Relaxed crystal structures

RbMnWBr6 (P-6m2), relaxed in r2SCAN+U+rVV10:
{"group": "P-6m2", "cell": {"a": 7.442, "c": 12.892}, "sites": [["Rb", "2h", "1/3", "2/3", 0.2826], ["W", "2g", 0, 0, 0.1217], ["Mn", "2g", 0, 0, 0.3797], ["Br", "3j", 0.164, 0.836, 0], ["Br", "6n", 0.8384, 0.1616, 0.2424], ["Br", "3k", 0.1653, 0.8347, 0.5]]}

RbMnWBr6 (Pmma), relaxed in r2SCAN+U+rVV10:
{"group": "Pmma", "cell": {"a": 6.404, "b": 7.386, "c": 12.923}, "sites": [["Rb", "2f", 0.25, 0.5, 0.8575], ["Mn", "2a", 0, 0, 0], ["W", "2d", 0, 0.5, 0.5], ["Br", "2e", 0.25, 0, 0.8354], ["Br", "4k", 0.25, 0.2523, 0.0853], ["Br", "2f", 0.25, 0.5, 0.3402], ["Br", "4k", 0.25, 0.2598, 0.5829]]}

RbMnWBr6 (Pmma), relaxed in r2SCAN+U+rVV10:
{"group": "Pmma", "cell": {"a": 6.616, "b": 7.352, "c": 12.866}, "sites": [["Rb", "2f", 0.25, 0.5, 0.8572], ["Mn", "2a", 0, 0, 0], ["W", "2d", 0, 0.5, 0.5], ["Br", "2e", 0.25, 0, 0.8361], ["Br", "4k", 0.25, 0.2505, 0.0848], ["Br", "2f", 0.25, 0.5, 0.3419], ["Br", "4k", 0.25, 0.262, 0.5819]]}

Rb2MnTiBr6 (Pmma), relaxed in r2SCAN+U+rVV10:
{"group": "Pmma", "cell": {"a": 6.377, "b": 7.437, "c": 12.925}, "sites": [["Rb", "2f", 0.25, 0.5, 0.8344], ["Rb", "2e", 0.25, 0, 0.3324], ["Mn", "2a", 0, 0, 0], ["Ti", "2d", 0, 0.5, 0.5], ["Br", "2e", 0.25, 0, 0.8334], ["Br", "4k", 0.25, 0.2504, 0.0829], ["Br", "2f", 0.25, 0.5, 0.3314], ["Br", "4k", 0.25, 0.2464, 0.5831]]}

Rb2MnMoBr6 (P2/c), relaxed in r2SCAN+U+rVV10:
{"group": "P2/c", "cell": {"a": 7.511, "b": 12.793, "c": 6.619, "beta": 93.8}, "sites": [["Rb", "2f", 0.5, 0.832, 0.25], ["Rb", "2e", 0, 0.3299, 0.25], ["Mn", "2a", 0, 0, 0], ["Mo", "2b", 0.5, 0.5, 0], ["Br", "2e", 0, 0.8359, 0.25], ["Br", "4g", 0.2479, 0.0829, 0.2732], ["Br", "2f", 0.5, 0.3338, 0.25], ["Br", "4g", 0.2324, 0.588, 0.1775]]}

MnReBr6 (Imm2), relaxed in r2SCAN+U+rVV10:
{"group": "Imm2", "cell": {"a": 12.482, "b": 11.248, "c": 6.552}, "sites": [["Re", "4c", 0.1096, 0, 0], ["Mn", "4c", 0.381, 0, 0.0083], ["Br", "2a", 0, 0, 0.3255], ["Br", "4d", 0, 0.1647, 0.8372], ["Br", "4c", 0.2289, 0, 0.694], ["Br", "8e", 0.2283, 0.1545, 0.1534], ["Br", "2b", 0, 0.5, 0.8344], ["Br", "4d", 0, 0.6647, 0.3491]]}

MnReBr6 (P-31m), relaxed in r2SCAN+U+rVV10:
{"group": "P-31m", "cell": {"a": 6.525, "c": 6.349}, "sites": [["Re", "1a", 0, 0, 0], ["Mn", "1b", 0, 0, 0.5], ["Br", "6k", 0.314, 0, 0.2324]]}

MnTcBr6 (Imm2), relaxed in r2SCAN+U+rVV10:
{"group": "Imm2", "cell": {"a": 12.682, "b": 11.193, "c": 6.519}, "sites": [["Tc", "4c", 0.1242, 0, 0], ["Mn", "4c", 0.3828, 0, 0.0104], ["Br", "2a", 0, 0, 0.31], ["Br", "4d", 0, 0.1565, 0.844], ["Br", "4c", 0.2365, 0, 0.6896], ["Br", "8e", 0.2344, 0.1574, 0.1574], ["Br", "2b", 0, 0.5, 0.8375], ["Br", "4d", 0, 0.6657, 0.3514]]}

MnTcBr6 (P-31m), relaxed in r2SCAN+U+rVV10:
{"group": "P-31m", "cell": {"a": 6.511, "c": 6.357}, "sites": [["Tc", "1a", 0, 0, 0], ["Mn", "1b", 0, 0, 0.5], ["Br", "6k", 0.3143, 0, 0.2329]]}

MnNbBr6 (P-31m), relaxed in r2SCAN+U+rVV10:
{"group": "P-31m", "cell": {"a": 6.585, "c": 6.292}, "sites": [["Nb", "1a", 0, 0, 0], ["Mn", "1b", 0, 0, 0.5], ["Br", "6k", 0.3193, 0, 0.2379]]}
